Relaxed structures: Ag2CdSiS4

In Ag2CdSiS4, a fraction x of the S atoms was replaced by Se. Every composition used one cell of 16 atoms with 8 of these sites, and the atoms and the lattice relaxed.

Ag4Cd2Si2SeS7 (Pm), relaxed in PBEsol:
{"group": "Pm", "cell": {"a": 6.579, "b": 7.638, "c": 6.968, "beta": 90.61}, "sites": [["Ag", "2c", 0.5012, 0.2601, 0.825], ["Ag", "2c", 0.9944, 0.2619, 0.1641], ["Cd", "1a", 0.528, 0, 0.3639], ["Cd", "1b", 0.0187, 0.5, 0.6412], ["S", "1a", 0.6904, 0, 0.691], ["S", "1b", 0.1939, 0.5, 0.3246], ["S", "1b", 0.634, 0.5, 0.6137], ["S", "2c", 0.1262, 0.2284, 0.8316], ["S", "2c", 0.6208, 0.2739, 0.1704], ["Se", "1a", 0.1281, 0, 0.3755], ["Si", "1a", 0.0155, 0, 0.6825], ["Si", "1b", 0.5184, 0.5, 0.3256]]}

Ag4Cd2Si2SeS7 (Pm), relaxed in r2SCAN:
{"group": "Pm", "cell": {"a": 6.649, "b": 7.673, "c": 7.1, "beta": 90.77}, "sites": [["Ag", "2c", 0.5024, 0.263, 0.827], ["Ag", "2c", 0.9945, 0.2606, 0.1617], ["Cd", "1a", 0.5265, 0, 0.3662], ["Cd", "1b", 0.0203, 0.5, 0.6384], ["S", "1a", 0.6943, 0, 0.6884], ["S", "1b", 0.1981, 0.5, 0.3269], ["S", "1b", 0.636, 0.5, 0.6064], ["S", "2c", 0.1236, 0.2269, 0.8287], ["S", "2c", 0.6178, 0.275, 0.1741], ["Se", "1a", 0.1276, 0, 0.3826], ["Si", "1a", 0.0147, 0, 0.6826], ["Si", "1b", 0.5181, 0.5, 0.3255]]}

Ag2CdSiSe2S2 (Pc), relaxed in PBEsol:
{"group": "Pc", "cell": {"a": 6.667, "b": 7.099, "c": 10.262, "beta": 130.32}, "sites": [["Ag", "2a", 0.2483, 0.1881, 0.2598], ["Ag", "2a", 0.7573, 0.1602, 0.7435], ["Cd", "2a", 0.5268, 0.3638, 0.0015], ["S", "2a", 0.6921, 0.3185, 0.5011], ["S", "2a", 0.8914, 0.1765, 0.2715], ["Se", "2a", 0.1277, 0.3762, 0.9984], ["Se", "2a", 0.3554, 0.1589, 0.7295], ["Si", "2a", 0.0071, 0.322, 0.4948]]}

Ag2CdSiSe2S2 (Pc), relaxed in r2SCAN:
{"group": "Pc", "cell": {"a": 6.741, "b": 7.23, "c": 10.328, "beta": 130.5}, "sites": [["Ag", "2a", 0.2466, 0.1848, 0.258], ["Ag", "2a", 0.7591, 0.1596, 0.7452], ["Cd", "2a", 0.527, 0.3657, 0.0015], ["S", "2a", 0.696, 0.3214, 0.5006], ["S", "2a", 0.8895, 0.1791, 0.2728], ["Se", "2a", 0.1293, 0.3834, 0.9988], ["Se", "2a", 0.352, 0.1622, 0.7283], ["Si", "2a", 0.0066, 0.322, 0.4948]]}

Ag4Cd2Si2Se7S (Pm), relaxed in PBEsol:
{"group": "Pm", "cell": {"a": 6.779, "b": 8.017, "c": 7.198, "beta": 90.03}, "sites": [["Ag", "2c", 0.5058, 0.241, 0.8134], ["Ag", "2c", 0.9982, 0.2404, 0.1793], ["Cd", "1a", 0.5265, 0, 0.3673], ["Cd", "1b", 0.0203, 0.5, 0.6432], ["S", "1a", 0.6934, 0, 0.6806], ["Se", "1a", 0.1351, 0, 0.3822], ["Se", "1b", 0.1795, 0.5, 0.3139], ["Se", "1b", 0.6291, 0.5, 0.6248], ["Se", "2c", 0.1252, 0.229, 0.8357], ["Se", "2c", 0.6213, 0.2677, 0.1646], ["Si", "1a", 0.0108, 0, 0.6764], ["Si", "1b", 0.5166, 0.5, 0.3255]]}

Ag4Cd2Si2Se7S (Pm), relaxed in r2SCAN:
{"group": "Pm", "cell": {"a": 6.853, "b": 8.04, "c": 7.328, "beta": 90.1}, "sites": [["Ag", "2c", 0.5048, 0.242, 0.8151], ["Ag", "2c", 0.9984, 0.2379, 0.1783], ["Cd", "1a", 0.5274, 0, 0.3678], ["Cd", "1b", 0.0205, 0.5, 0.641], ["S", "1a", 0.6985, 0, 0.6766], ["Se", "1a", 0.1369, 0, 0.3899], ["Se", "1b", 0.1835, 0.5, 0.3167], ["Se", "1b", 0.63, 0.5, 0.6173], ["Se", "2c", 0.1219, 0.2282, 0.8337], ["Se", "2c", 0.6193, 0.2691, 0.1673], ["Si", "1a", 0.0109, 0, 0.6768], ["Si", "1b", 0.5159, 0.5, 0.3251]]}
